Relaxed surfaces of CuBi2Pb2 (P4bm)

Miller indices refer to the conventional cell with roughly a = 6.7 Å, c = 6.3 Å. A slab's termination, or an adsorbate's site, needn't be the most stable one. Unless it was free, the lattice is the bulk crystal's, which may come from another functional.

A (001) slab (12 Bi, 6 Cu and 12 Pb atoms), relaxed in r2SCAN with the first 10 atoms held:
30
Lattice="6.7257 0 0 0 6.7257 0 0 0 29.8585" pbc="T T F"
Pb 4.62 1.257 13.378
Pb 1.257 2.106 13.378
Pb 5.469 4.62 13.378
Pb 2.106 5.469 13.378
Cu 0 0 15.066
Cu 3.363 3.363 15.066
Bi 2.212 1.151 16.481
Bi 5.575 2.212 16.481
Bi 1.151 4.513 16.481
Bi 4.513 5.575 16.481
Pb 4.611 1.248 7.332
Pb 1.248 2.115 7.332
Pb 5.477 4.611 7.332
Pb 2.115 5.477 7.332
Cu 0 0 8.958
Cu 3.363 3.363 8.958
Bi 2.215 1.148 10.309
Bi 5.578 2.215 10.309
Bi 1.148 4.51 10.309
Bi 4.51 5.578 10.309
Pb 4.644 1.281 19.57
Pb 1.281 2.082 19.57
Pb 5.445 4.644 19.57
Pb 2.082 5.445 19.57
Cu 0 0 21.265
Cu 3.363 3.363 21.265
Bi 2.243 1.12 22.565
Bi 5.606 2.243 22.565
Bi 1.12 4.482 22.565
Bi 4.482 5.606 22.565

A (111) slab (12 Bi, 6 Cu and 12 Pb atoms), relaxed in r2SCAN with the first 10 atoms held:
30
Lattice="9.1119 0 0 4.1475 8.1133 0 0 0 24.951" pbc="T T F"
Pb 9.465 3.003 10.992
Bi 5.594 2.543 11.485
Bi 11.44 7.88 11.485
Pb 7.609 7.444 11.942
Cu 0.768 0.47 12.5
Cu 7.398 4.527 12.5
Bi 4.81 5.731 12.772
Pb 2.835 2.439 13.347
Pb 10.091 5.471 13.347
Bi 8.076 2.154 13.959
Bi 2.204 2.325 7.391
Bi 9.703 4.961 7.391
Pb 3.805 5.116 7.431
Pb 6.988 1.488 8.661
Bi 8.4 7.928 8.715
Cu 4.259 2.589 9.093
Cu 10.874 6.671 9.093
Pb 0.999 0.065 9.578
Pb 7.143 4.917 9.578
Bi 3.08 4.672 10.427
Pb 5.317 0.466 14.71
Bi 1.436 0.013 15.251
Bi 7.295 5.329 15.251
Pb 3.37 4.85 15.846
Cu 3.224 1.898 16.091
Cu 9.787 6.063 16.091
Bi 9.824 3.224 16.46
Pb 5.681 2.587 17.177
Pb 11.519 7.937 17.177
Bi 8.309 7.872 17.678

A (112) slab (20 Bi, 10 Cu and 20 Pb atoms), relaxed in r2SCAN with the first 16 atoms held:
50
Lattice="9.5116 0 0 0 11.3253 0 0 0 28.1261" pbc="T T F"
Cu 0 6.713 11.555
Cu 4.756 6.713 11.555
Bi 7.134 8.112 12.336
Pb 7.134 2.307 12.393
Pb 2.378 1.298 13.045
Bi 2.378 6.851 13.152
Bi 5.507 5.484 14.035
Bi 8.761 5.484 14.035
Pb 5.356 11.131 14.01
Pb 8.911 11.131 14.01
Cu 0 2.719 14.137
Cu 4.756 2.719 14.137
Bi 2.378 4.118 14.918
Pb 2.378 9.638 14.975
Pb 7.134 8.629 15.626
Bi 7.134 2.857 15.733
Pb 7.134 0.994 7.36
Bi 5.537 3.624 7.989
Bi 8.73 3.624 7.989
Pb 2.378 11.095 8.04
Bi 2.378 2.829 8.358
Cu 0.028 1.368 9.19
Cu 4.727 1.368 9.19
Pb 5.462 8.161 9.408
Pb 8.806 8.161 9.408
Pb 2.378 6.355 10.018
Bi 7.134 11.26 10.255
Pb 7.134 5.119 10.476
Bi 0.786 10.61 10.739
Bi 3.97 10.61 10.739
Pb 0.599 3.633 11.154
Pb 4.157 3.633 11.154
Bi 0.749 1.429 16.518
Bi 4.007 1.429 16.518
Pb 0.626 7.144 16.528
Pb 4.13 7.144 16.528
Cu 0.032 10.042 16.698
Cu 4.724 10.042 16.698
Bi 7.134 0.097 17.321
Pb 7.134 5.648 17.391
Pb 2.378 4.606 18.259
Bi 2.378 9.959 18.312
Cu 4.827 6.089 19.049
Cu 9.44 6.089 19.049
Bi 5.534 8.737 19.049
Bi 8.733 8.737 19.049
Pb 5.5 3.377 19.178
Pb 8.767 3.377 19.178
Bi 2.378 7.301 19.927
Bi 7.134 5.741 20.642
